Relaxed structures from a DFT study of the reaction Si (adatom) + Ge (top layer) → Si (top layer) + Ge (adatom) (an adatom's exchange into the top layer) on clean Ge(001)-2×1

They can include metastable forms and reference structures, such as a clean host or a free molecule. Learned potentials proposed many of the starting structures, and made any amorphous part.

A slab (Ge112H32Si), relaxed in r2SCAN+rVV10 with the first 64 atoms held:
145
Lattice="16.001 0 0 0 16.001 0 0 0 25" pbc="T T F"
H 2 0.829 6
H 6 0.829 6
H 10.001 0.829 6
H 14.001 0.829 6
H 2 3.171 6
H 6 3.171 6
H 10.001 3.171 6
H 14.001 3.171 6
H 2 4.829 6
H 6 4.829 6
H 10.001 4.829 6
H 14.001 4.829 6
H 2 7.171 6
H 6 7.171 6
H 10.001 7.171 6
H 14.001 7.171 6
H 2 8.83 6
H 6 8.83 6
H 10.001 8.83 6
H 14.001 8.83 6
H 2 11.172 6
H 6 11.172 6
H 10.001 11.172 6
H 14.001 11.172 6
H 2 12.83 6
H 6 12.83 6
H 10.001 12.83 6
H 14.001 12.83 6
H 2 15.172 6
H 6 15.172 6
H 10.001 15.172 6
H 14.001 15.172 6
Ge 2 2 7
Ge 6 2 7
Ge 10.001 2 7
Ge 14.001 2 7
Ge 2 6 7
Ge 6 6 7
Ge 10.001 6 7
Ge 14.001 6 7
Ge 2 10.001 7
Ge 6 10.001 7
Ge 10.001 10.001 7
Ge 14.001 10.001 7
Ge 2 14.001 7
Ge 6 14.001 7
Ge 10.001 14.001 7
Ge 14.001 14.001 7
Ge 0 2 8.414
Ge 4 2 8.414
Ge 8.001 2 8.414
Ge 12.001 2 8.414
Ge 0 6 8.414
Ge 4 6 8.414
Ge 8.001 6 8.414
Ge 12.001 6 8.414
Ge 0 10.001 8.414
Ge 4 10.001 8.414
Ge 8.001 10.001 8.414
Ge 12.001 10.001 8.414
Ge 0 14.001 8.414
Ge 4 14.001 8.414
Ge 8.001 14.001 8.414
Ge 12.001 14.001 8.414
Ge 4.061 0.001 9.824
Ge 4.016 4 9.823
Ge 7.952 4.008 9.837
Ge 12.016 4.004 9.831
Ge 15.937 4.002 9.828
Ge 0.009 7.99 9.804
Ge 4.06 7.999 9.82
Ge 7.978 7.994 9.817
Ge 12.055 8 9.817
Ge 4.008 12.003 9.819
Ge 7.932 12.004 9.821
Ge 12.009 12.001 9.823
Ge 15.951 12.011 9.808
Ge 8 15.999 9.838
Ge 12.055 15.999 9.835
Ge 15.974 15.995 9.838
Ge 1.971 3.997 11.144
Ge 2.035 8.002 11.148
Ge 10.018 8.008 11.138
Ge 1.966 12.002 11.143
Ge 9.96 12.039 11.143
Ge 2.029 15.999 11.146
Ge 9.985 4.018 11.178
Ge 10.039 15.984 11.188
Ge 6.031 0.002 11.327
Ge 5.973 3.998 11.33
Ge 13.967 3.991 11.343
Ge 6.023 8.001 11.322
Ge 14.051 7.968 11.273
Ge 5.959 12.015 11.318
Ge 13.989 12.031 11.292
Ge 14.011 15.974 11.358
Ge 2.002 1.999 12.535
Ge 2.01 5.997 12.53
Ge 1.974 10.003 12.535
Ge 9.899 10.016 12.492
Ge 1.997 13.998 12.537
Ge 10.006 2.01 12.555
Ge 10.036 6.046 12.577
Ge 14.074 9.988 12.646
Ge 10.037 13.986 12.6
Ge 6.007 2.001 12.794
Ge 14.001 1.986 12.803
Ge 5.993 6.001 12.785
Ge 14.03 6.007 12.793
Ge 5.96 10.01 12.763
Ge 6.007 14.009 12.789
Ge 13.96 13.971 12.848
Ge 11.942 9.963 13.821
Ge 3.917 1.872 14.128
Ge 0.092 2.116 14.131
Ge 8.093 2.131 14.144
Ge 0.106 5.865 14.129
Ge 8.085 5.877 14.13
Ge 3.913 6.135 14.134
Ge 3.89 9.885 14.115
Ge 0.052 10.123 14.13
Ge 8.021 10.203 14.117
Ge 0.08 13.856 14.13
Ge 8.083 13.866 14.138
Ge 3.916 14.131 14.125
Ge 11.919 1.838 14.152
Ge 11.968 6.111 14.183
Ge 11.876 13.973 14.244
Ge 3.018 4 14.915
Ge 0.978 8.005 14.91
Ge 8.843 8.056 14.898
Ge 2.998 12.011 14.916
Ge 0.987 15.983 14.915
Ge 8.991 15.991 14.914
Ge 11.019 3.971 14.962
Ge 11.072 11.858 15.388
Ge 11.272 8.15 15.5
Ge 3.378 -0.001 15.738
Ge 0.628 3.991 15.743
Ge 3.371 8.017 15.737
Ge 0.598 11.989 15.749
Ge 8.62 4.01 15.751
Ge 8.539 12 15.781
Ge 11.36 15.957 15.754
Si 12.574 10.157 16.203

A slab (Ge112H32Si), relaxed in r2SCAN+rVV10 with the first 64 atoms held:
145
Lattice="16.001 0 0 0 16.001 0 0 0 25" pbc="T T F"
H 2 0.829 6
H 6 0.829 6
H 10.001 0.829 6
H 14.001 0.829 6
H 2 3.171 6
H 6 3.171 6
H 10.001 3.171 6
H 14.001 3.171 6
H 2 4.829 6
H 6 4.829 6
H 10.001 4.829 6
H 14.001 4.829 6
H 2 7.171 6
H 6 7.171 6
H 10.001 7.171 6
H 14.001 7.171 6
H 2 8.83 6
H 6 8.83 6
H 10.001 8.83 6
H 14.001 8.83 6
H 2 11.172 6
H 6 11.172 6
H 10.001 11.172 6
H 14.001 11.172 6
H 2 12.83 6
H 6 12.83 6
H 10.001 12.83 6
H 14.001 12.83 6
H 2 15.172 6
H 6 15.172 6
H 10.001 15.172 6
H 14.001 15.172 6
Ge 2 2 7
Ge 6 2 7
Ge 10.001 2 7
Ge 14.001 2 7
Ge 2 6 7
Ge 6 6 7
Ge 10.001 6 7
Ge 14.001 6 7
Ge 2 10.001 7
Ge 6 10.001 7
Ge 10.001 10.001 7
Ge 14.001 10.001 7
Ge 2 14.001 7
Ge 6 14.001 7
Ge 10.001 14.001 7
Ge 14.001 14.001 7
Ge 0 2 8.414
Ge 4 2 8.414
Ge 8.001 2 8.414
Ge 12.001 2 8.414
Ge 0 6 8.414
Ge 4 6 8.414
Ge 8.001 6 8.414
Ge 12.001 6 8.414
Ge 0 10.001 8.414
Ge 4 10.001 8.414
Ge 8.001 10.001 8.414
Ge 12.001 10.001 8.414
Ge 0 14.001 8.414
Ge 4 14.001 8.414
Ge 8.001 14.001 8.414
Ge 12.001 14.001 8.414
Ge 4.027 0.005 9.838
Ge 7.946 0.002 9.836
Ge 12.001 0.002 9.838
Ge 15.938 -0.001 9.823
Ge 4.05 3.99 9.808
Ge 7.992 4.001 9.823
Ge 12.069 3.997 9.821
Ge 15.992 3.998 9.819
Ge 3.99 8.011 9.804
Ge 7.945 8.001 9.817
Ge 12.023 8.007 9.818
Ge 15.939 8.002 9.819
Ge 4.065 11.999 9.828
Ge 7.985 11.996 9.831
Ge 12.051 11.993 9.836
Ge 15.985 12.002 9.823
Ge 1.969 0.004 11.144
Ge 2.033 3.999 11.142
Ge 10.041 3.96 11.144
Ge 1.963 8 11.147
Ge 9.982 7.992 11.138
Ge 2.029 12.006 11.143
Ge 9.962 0.019 11.189
Ge 10.018 11.985 11.177
Ge 13.97 -0.001 11.327
Ge 6.011 3.97 11.292
Ge 14.041 3.986 11.318
Ge 5.949 8.033 11.273
Ge 13.977 7.999 11.323
Ge 6.034 12.011 11.343
Ge 14.029 12.003 11.331
Ge 5.99 0.028 11.359
Ge 2.003 2.003 12.537
Ge 2.024 5.999 12.534
Ge 10.095 5.982 12.491
Ge 1.991 10.005 12.528
Ge 1.998 14.004 12.535
Ge 9.963 2.015 12.604
Ge 5.927 6.013 12.645
Ge 9.959 9.957 12.574
Ge 9.998 13.993 12.555
Ge 6.041 2.031 12.849
Ge 13.992 1.992 12.79
Ge 14.038 5.99 12.763
Ge 5.972 9.994 12.793
Ge 14.007 10.001 12.785
Ge 6 14.015 12.804
Ge 13.994 14.001 12.793
Ge 8.056 6.041 13.826
Ge 0.083 1.868 14.125
Ge 3.92 2.144 14.13
Ge 11.919 2.141 14.14
Ge 11.974 5.802 14.112
Ge 3.946 5.875 14.128
Ge 0.108 6.115 14.114
Ge 0.087 9.865 14.131
Ge 3.894 10.135 14.128
Ge 11.914 10.13 14.123
Ge 3.908 13.883 14.132
Ge 11.91 13.877 14.143
Ge 0.082 14.13 14.128
Ge 8.124 2.036 14.248
Ge 8.034 9.894 14.187
Ge 8.082 14.17 14.152
Ge 3.012 0.016 14.916
Ge 11.011 0.017 14.918
Ge 0.999 3.989 14.916
Ge 3.023 7.995 14.908
Ge 11.161 7.95 14.899
Ge 0.981 12 14.914
Ge 8.982 12.037 14.966
Ge 8.928 4.15 15.395
Ge 8.73 7.854 15.503
Ge 0.621 0 15.739
Ge 3.399 4.011 15.748
Ge 0.628 7.984 15.736
Ge 3.372 12.008 15.745
Ge 11.385 11.995 15.747
Ge 8.64 0.05 15.755
Ge 11.46 4.008 15.78
Si 7.425 5.854 16.212

A slab (Ge112H32Si), relaxed in r2SCAN+rVV10 with the first 64 atoms held:
145
Lattice="16.001 0 0 0 16.001 0 0 0 25" pbc="T T F"
H 2 0.829 6
H 6 0.829 6
H 10.001 0.829 6
H 14.001 0.829 6
H 2 3.171 6
H 6 3.171 6
H 10.001 3.171 6
H 14.001 3.171 6
H 2 4.829 6
H 6 4.829 6
H 10.001 4.829 6
H 14.001 4.829 6
H 2 7.171 6
H 6 7.171 6
H 10.001 7.171 6
H 14.001 7.171 6
H 2 8.83 6
H 6 8.83 6
H 10.001 8.83 6
H 14.001 8.83 6
H 2 11.172 6
H 6 11.172 6
H 10.001 11.172 6
H 14.001 11.172 6
H 2 12.83 6
H 6 12.83 6
H 10.001 12.83 6
H 14.001 12.83 6
H 2 15.172 6
H 6 15.172 6
H 10.001 15.172 6
H 14.001 15.172 6
Ge 2 2 7
Ge 6 2 7
Ge 10.001 2 7
Ge 14.001 2 7
Ge 2 6 7
Ge 6 6 7
Ge 10.001 6 7
Ge 14.001 6 7
Ge 2 10.001 7
Ge 6 10.001 7
Ge 10.001 10.001 7
Ge 14.001 10.001 7
Ge 2 14.001 7
Ge 6 14.001 7
Ge 10.001 14.001 7
Ge 14.001 14.001 7
Ge 0 2 8.414
Ge 4 2 8.414
Ge 8.001 2 8.414
Ge 12.001 2 8.414
Ge 0 6 8.414
Ge 4 6 8.414
Ge 8.001 6 8.414
Ge 12.001 6 8.414
Ge 0 10.001 8.414
Ge 4 10.001 8.414
Ge 8.001 10.001 8.414
Ge 12.001 10.001 8.414
Ge 0 14.001 8.414
Ge 4 14.001 8.414
Ge 8.001 14.001 8.414
Ge 12.001 14.001 8.414
Ge 4.02 0 9.829
Ge 7.944 0.002 9.831
Ge 12.01 0.001 9.832
Ge 4.053 3.996 9.814
Ge 7.987 3.998 9.824
Ge 12.056 4.001 9.828
Ge 15.986 3.999 9.82
Ge 4.009 8.003 9.823
Ge 7.946 8.003 9.825
Ge 12.018 8 9.824
Ge 15.933 8.002 9.825
Ge 4.064 12 9.824
Ge 7.984 12.003 9.818
Ge 12.064 12 9.821
Ge 15.988 12 9.826
Ge 15.942 15.999 9.819
Ge 2.028 3.998 11.142
Ge 1.964 8.001 11.145
Ge 9.979 8.001 11.149
Ge 2.034 12.001 11.144
Ge 10.026 11.993 11.13
Ge 1.971 15.998 11.143
Ge 9.968 0.01 11.171
Ge 10.023 4.009 11.158
Ge 6.018 3.977 11.304
Ge 14.031 3.987 11.32
Ge 5.972 8.006 11.318
Ge 13.968 7.995 11.339
Ge 6.034 12.001 11.327
Ge 14.03 11.994 11.332
Ge 5.979 15.999 11.338
Ge 13.978 15.994 11.32
Ge 2.006 1.998 12.53
Ge 1.987 5.997 12.531
Ge 10.018 6.013 12.538
Ge 1.998 10.001 12.535
Ge 10.041 10.001 12.524
Ge 2.004 14 12.536
Ge 10.018 13.986 12.533
Ge 10.021 2.02 12.573
Ge 5.95 5.982 12.733
Ge 6.01 2 12.801
Ge 14.01 1.985 12.778
Ge 13.999 5.978 12.782
Ge 5.998 10 12.792
Ge 13.99 10.001 12.803
Ge 6.008 13.995 12.797
Ge 14.008 13.998 12.784
Ge 8.029 6.048 14.042
Ge 0.091 1.863 14.119
Ge 3.916 2.129 14.125
Ge 3.901 5.865 14.12
Ge 11.899 5.92 14.109
Ge 0.076 6.122 14.126
Ge 0.083 9.869 14.129
Ge 8.122 9.976 14.097
Ge 3.912 10.132 14.133
Ge 11.883 10.153 14.136
Ge 3.918 13.87 14.131
Ge 11.928 13.883 14.13
Ge 0.089 14.126 14.128
Ge 8.103 14.134 14.128
Ge 8.094 1.888 14.159
Ge 11.956 2.15 14.156
Ge 3.016 -0.001 14.913
Ge 11.038 0.022 14.89
Ge 0.982 3.993 14.91
Ge 3.01 7.998 14.907
Ge 0.983 11.997 14.92
Ge 9.014 4.01 14.951
Ge 9.059 12.052 14.963
Ge 11.492 8.034 15.336
Ge 8.53 7.964 15.495
Ge 8.658 0 15.733
Ge 3.375 3.996 15.74
Ge 0.619 7.993 15.739
Ge 3.376 12.002 15.746
Ge 0.626 15.999 15.739
Ge 11.406 4.062 15.775
Ge 11.445 12.021 15.776
Si 10.154 6.821 16.779

A slab (Ge112H32Si), relaxed in r2SCAN+rVV10 with the first 64 atoms held:
145
Lattice="16.001 0 0 0 16.001 0 0 0 25" pbc="T T F"
H 2 0.829 6
H 6 0.829 6
H 10.001 0.829 6
H 14.001 0.829 6
H 2 3.171 6
H 6 3.171 6
H 10.001 3.171 6
H 14.001 3.171 6
H 2 4.829 6
H 6 4.829 6
H 10.001 4.829 6
H 14.001 4.829 6
H 2 7.171 6
H 6 7.171 6
H 10.001 7.171 6
H 14.001 7.171 6
H 2 8.83 6
H 6 8.83 6
H 10.001 8.83 6
H 14.001 8.83 6
H 2 11.172 6
H 6 11.172 6
H 10.001 11.172 6
H 14.001 11.172 6
H 2 12.83 6
H 6 12.83 6
H 10.001 12.83 6
H 14.001 12.83 6
H 2 15.172 6
H 6 15.172 6
H 10.001 15.172 6
H 14.001 15.172 6
Ge 2 2 7
Ge 6 2 7
Ge 10.001 2 7
Ge 14.001 2 7
Ge 2 6 7
Ge 6 6 7
Ge 10.001 6 7
Ge 14.001 6 7
Ge 2 10.001 7
Ge 6 10.001 7
Ge 10.001 10.001 7
Ge 14.001 10.001 7
Ge 2 14.001 7
Ge 6 14.001 7
Ge 10.001 14.001 7
Ge 14.001 14.001 7
Ge 0 2 8.414
Ge 4 2 8.414
Ge 8.001 2 8.414
Ge 12.001 2 8.414
Ge 0 6 8.414
Ge 4 6 8.414
Ge 8.001 6 8.414
Ge 12.001 6 8.414
Ge 0 10.001 8.414
Ge 4 10.001 8.414
Ge 8.001 10.001 8.414
Ge 12.001 10.001 8.414
Ge 0 14.001 8.414
Ge 4 14.001 8.414
Ge 8.001 14.001 8.414
Ge 12.001 14.001 8.414
Ge 4.014 0.001 9.826
Ge 7.936 0.001 9.822
Ge 15.939 0.001 9.824
Ge 4.067 3.999 9.826
Ge 7.981 4.001 9.824
Ge 12.054 3.998 9.825
Ge 15.994 3.998 9.822
Ge 4.015 8.002 9.82
Ge 7.944 7.999 9.828
Ge 12.013 8.003 9.824
Ge 15.95 8.005 9.814
Ge 4.06 12.003 9.819
Ge 7.991 12 9.832
Ge 12.057 11.999 9.831
Ge 15.983 12.001 9.828
Ge 12.016 15.999 9.817
Ge 1.967 0.001 11.145
Ge 9.975 0.008 11.129
Ge 2.036 4 11.146
Ge 10.022 4 11.149
Ge 1.973 8.001 11.143
Ge 2.03 12.004 11.143
Ge 9.976 7.991 11.158
Ge 10.032 11.991 11.171
Ge 5.971 0.008 11.333
Ge 6.032 4.007 11.341
Ge 14.03 3.994 11.315
Ge 5.969 8.012 11.321
Ge 13.983 8.025 11.303
Ge 6.023 12.007 11.321
Ge 14.023 12.003 11.337
Ge 13.967 15.999 11.326
Ge 1.999 2 12.537
Ge 9.961 2 12.524
Ge 2.009 6.002 12.533
Ge 9.983 5.987 12.539
Ge 1.994 10.002 12.53
Ge 1.996 14.003 12.536
Ge 9.983 14.016 12.533
Ge 9.98 9.981 12.572
Ge 14.053 6.019 12.729
Ge 6.011 2 12.806
Ge 14.006 2.001 12.789
Ge 6.002 6.022 12.786
Ge 5.992 10.014 12.779
Ge 13.992 10.001 12.8
Ge 5.993 14.004 12.784
Ge 13.993 14.006 12.796
Ge 11.974 5.953 14.041
Ge 0.087 1.868 14.136
Ge 8.12 1.851 14.137
Ge 11.882 2.022 14.095
Ge 3.915 2.132 14.13
Ge 3.921 5.877 14.127
Ge 0.096 6.134 14.124
Ge 8.102 6.081 14.111
Ge 0.084 9.871 14.125
Ge 3.909 10.136 14.119
Ge 3.91 13.877 14.128
Ge 11.899 13.866 14.127
Ge 0.081 14.132 14.13
Ge 8.073 14.12 14.13
Ge 8.046 9.849 14.155
Ge 11.907 10.113 14.158
Ge 3.014 0.004 14.92
Ge 0.985 4.001 14.916
Ge 3.015 8.007 14.91
Ge 10.989 7.99 14.95
Ge 0.983 12.001 14.911
Ge 8.962 11.979 14.888
Ge 10.944 15.949 14.962
Ge 8.517 3.968 15.335
Ge 11.478 4.035 15.494
Ge 3.378 4.007 15.74
Ge 0.622 8.004 15.741
Ge 3.373 12.003 15.737
Ge 11.342 12 15.732
Ge 0.621 15.998 15.748
Ge 8.599 7.938 15.776
Ge 8.559 15.982 15.774
Si 9.858 5.18 16.777

A slab (Ge112H32Si), relaxed in r2SCAN+rVV10 with the first 64 atoms held:
145
Lattice="16.001 0 0 0 16.001 0 0 0 25" pbc="T T F"
H 2 0.829 6
H 6 0.829 6
H 10.001 0.829 6
H 14.001 0.829 6
H 2 3.171 6
H 6 3.171 6
H 10.001 3.171 6
H 14.001 3.171 6
H 2 4.829 6
H 6 4.829 6
H 10.001 4.829 6
H 14.001 4.829 6
H 2 7.171 6
H 6 7.171 6
H 10.001 7.171 6
H 14.001 7.171 6
H 2 8.83 6
H 6 8.83 6
H 10.001 8.83 6
H 14.001 8.83 6
H 2 11.172 6
H 6 11.172 6
H 10.001 11.172 6
H 14.001 11.172 6
H 2 12.83 6
H 6 12.83 6
H 10.001 12.83 6
H 14.001 12.83 6
H 2 15.172 6
H 6 15.172 6
H 10.001 15.172 6
H 14.001 15.172 6
Ge 2 2 7
Ge 6 2 7
Ge 10.001 2 7
Ge 14.001 2 7
Ge 2 6 7
Ge 6 6 7
Ge 10.001 6 7
Ge 14.001 6 7
Ge 2 10.001 7
Ge 6 10.001 7
Ge 10.001 10.001 7
Ge 14.001 10.001 7
Ge 2 14.001 7
Ge 6 14.001 7
Ge 10.001 14.001 7
Ge 14.001 14.001 7
Ge 0 2 8.414
Ge 4 2 8.414
Ge 8.001 2 8.414
Ge 12.001 2 8.414
Ge 0 6 8.414
Ge 4 6 8.414
Ge 8.001 6 8.414
Ge 12.001 6 8.414
Ge 0 10.001 8.414
Ge 4 10.001 8.414
Ge 8.001 10.001 8.414
Ge 12.001 10.001 8.414
Ge 0 14.001 8.414
Ge 4 14.001 8.414
Ge 8.001 14.001 8.414
Ge 12.001 14.001 8.414
Ge -0.001 0.002 9.839
Ge 4.053 0.002 9.837
Ge 7.975 0.005 9.839
Ge 12.063 0 9.823
Ge 4.008 4.002 9.822
Ge 7.95 3.99 9.809
Ge 12.009 3.998 9.82
Ge 15.932 3.997 9.821
Ge 4.056 8.001 9.818
Ge 8.012 8.011 9.804
Ge 12.063 8.002 9.819
Ge 15.98 8.008 9.819
Ge 4.016 11.995 9.83
Ge 7.937 11.999 9.829
Ge 12.019 12.001 9.823
Ge 15.95 11.994 9.837
Ge 10.031 0 11.146
Ge 1.959 3.963 11.143
Ge 9.967 3.996 11.143
Ge 2.021 7.996 11.136
Ge 10.038 7.999 11.147
Ge 9.973 11.998 11.14
Ge 2.037 0.021 11.19
Ge 1.983 11.985 11.176
Ge 5.988 3.97 11.292
Ge 13.96 3.985 11.319
Ge 6.053 8.032 11.273
Ge 14.025 7.999 11.325
Ge 5.967 12.012 11.342
Ge 13.974 12.004 11.332
Ge 14.031 15.999 11.328
Ge 6.011 0.029 11.359
Ge 9.996 2 12.541
Ge 1.902 5.986 12.489
Ge 9.976 5.997 12.531
Ge 10.009 10.001 12.532
Ge 10.001 13.995 12.528
Ge 2.036 2.019 12.602
Ge 6.072 6.013 12.648
Ge 2.042 9.959 12.575
Ge 2.003 13.992 12.553
Ge 5.957 2.031 12.848
Ge 14.007 1.991 12.789
Ge 13.962 5.989 12.763
Ge 6.031 9.994 12.789
Ge 13.994 10 12.785
Ge 6.003 14.015 12.803
Ge 14.007 14.001 12.797
Ge 3.942 6.04 13.825
Ge 11.917 1.871 14.125
Ge 0.081 2.137 14.138
Ge 8.076 2.147 14.135
Ge 0.026 5.799 14.111
Ge 8.056 5.876 14.126
Ge 11.891 6.121 14.111
Ge 11.914 9.864 14.135
Ge 0.086 10.125 14.123
Ge 8.105 10.134 14.129
Ge 0.092 13.872 14.145
Ge 8.097 13.884 14.124
Ge 11.914 14.131 14.124
Ge 3.92 14.173 14.148
Ge 3.874 2.038 14.246
Ge 3.972 9.896 14.185
Ge 0.991 0.011 14.918
Ge 8.987 0.02 14.911
Ge 11 3.994 14.913
Ge 0.84 7.946 14.903
Ge 8.976 7.995 14.913
Ge 11.017 12.001 14.914
Ge 3.023 12.038 14.961
Ge 3.069 4.151 15.396
Ge 3.269 7.858 15.496
Ge 11.373 0.002 15.734
Ge 8.602 4.015 15.749
Ge 11.372 7.983 15.741
Ge 8.625 12.01 15.74
Ge 3.361 0.05 15.754
Ge 0.538 4.002 15.778
Ge 0.62 11.989 15.75
Si 4.567 5.857 16.216

A slab (Ge112H32Si), relaxed in r2SCAN+rVV10 with the first 64 atoms held:
145
Lattice="16.001 0 0 0 16.001 0 0 0 25" pbc="T T F"
H 2 0.829 6
H 6 0.829 6
H 10.001 0.829 6
H 14.001 0.829 6
H 2 3.171 6
H 6 3.171 6
H 10.001 3.171 6
H 14.001 3.171 6
H 2 4.829 6
H 6 4.829 6
H 10.001 4.829 6
H 14.001 4.829 6
H 2 7.171 6
H 6 7.171 6
H 10.001 7.171 6
H 14.001 7.171 6
H 2 8.83 6
H 6 8.83 6
H 10.001 8.83 6
H 14.001 8.83 6
H 2 11.172 6
H 6 11.172 6
H 10.001 11.172 6
H 14.001 11.172 6
H 2 12.83 6
H 6 12.83 6
H 10.001 12.83 6
H 14.001 12.83 6
H 2 15.172 6
H 6 15.172 6
H 10.001 15.172 6
H 14.001 15.172 6
Ge 2 2 7
Ge 6 2 7
Ge 10.001 2 7
Ge 14.001 2 7
Ge 2 6 7
Ge 6 6 7
Ge 10.001 6 7
Ge 14.001 6 7
Ge 2 10.001 7
Ge 6 10.001 7
Ge 10.001 10.001 7
Ge 14.001 10.001 7
Ge 2 14.001 7
Ge 6 14.001 7
Ge 10.001 14.001 7
Ge 14.001 14.001 7
Ge 0 2 8.414
Ge 4 2 8.414
Ge 8.001 2 8.414
Ge 12.001 2 8.414
Ge 0 6 8.414
Ge 4 6 8.414
Ge 8.001 6 8.414
Ge 12.001 6 8.414
Ge 0 10.001 8.414
Ge 4 10.001 8.414
Ge 8.001 10.001 8.414
Ge 12.001 10.001 8.414
Ge 0 14.001 8.414
Ge 4 14.001 8.414
Ge 8.001 14.001 8.414
Ge 12.001 14.001 8.414
Ge 0.002 0.003 9.841
Ge 4.054 0.002 9.837
Ge 7.974 0.005 9.838
Ge 12.065 -0.001 9.823
Ge 4.013 3.998 9.82
Ge 7.951 3.991 9.809
Ge 12.012 3.998 9.821
Ge 15.931 3.996 9.82
Ge 4.055 8.001 9.817
Ge 8.008 8.011 9.806
Ge 12.061 8.003 9.82
Ge 15.976 8.008 9.817
Ge 4.015 11.995 9.83
Ge 7.935 11.999 9.828
Ge 12.017 12.001 9.824
Ge 15.947 11.994 9.835
Ge 10.032 0.001 11.144
Ge 1.963 3.943 11.133
Ge 9.969 3.996 11.142
Ge 2.016 7.996 11.134
Ge 10.036 7.999 11.147
Ge 9.97 12.003 11.143
Ge 2.041 0.019 11.193
Ge 1.98 11.987 11.172
Ge 14.032 0.002 11.329
Ge 5.99 3.967 11.294
Ge 13.963 3.989 11.323
Ge 6.048 8.031 11.277
Ge 14.023 8.002 11.325
Ge 5.966 12.01 11.343
Ge 13.973 12.005 11.334
Ge 6.012 0.027 11.358
Ge 10 2 12.538
Ge 1.888 5.969 12.459
Ge 9.978 5.996 12.531
Ge 10.006 10.003 12.532
Ge 10.002 14.001 12.532
Ge 2.043 2.014 12.613
Ge 2.034 9.961 12.573
Ge 2.002 13.989 12.553
Ge 6.068 6.01 12.654
Ge 5.96 2.028 12.848
Ge 14.013 1.995 12.794
Ge 13.965 5.998 12.769
Ge 6.024 9.993 12.792
Ge 13.992 10.003 12.791
Ge 6 14.014 12.804
Ge 14.007 14.005 12.797
Ge 3.922 6.029 13.806
Ge 11.919 1.873 14.125
Ge 8.081 2.144 14.128
Ge 0.086 2.153 14.148
Ge 0.041 5.811 14.104
Ge 8.058 5.874 14.126
Ge 11.891 6.124 14.117
Ge 11.909 9.871 14.136
Ge 0.083 10.149 14.137
Ge 8.1 10.137 14.13
Ge 0.094 13.888 14.142
Ge 8.094 13.884 14.129
Ge 11.916 14.135 14.128
Ge 3.917 14.167 14.15
Ge 3.963 9.889 14.187
Ge 3.885 2.048 14.255
Ge 0.994 0.026 14.914
Ge 8.988 0.018 14.915
Ge 11.002 3.996 14.916
Ge 0.875 7.967 14.859
Ge 8.971 7.997 14.911
Ge 11.016 12.007 14.916
Ge 3.019 12.033 14.968
Si 3.254 7.843 15.33
Ge 3.081 4.172 15.385
Ge 11.378 0.006 15.739
Ge 8.602 4.01 15.746
Ge 11.364 7.99 15.739
Ge 8.625 12.011 15.744
Ge 3.362 0.051 15.75
Ge 0.556 4.026 15.783
Ge 0.616 12.012 15.754
Ge 4.56 5.967 16.319
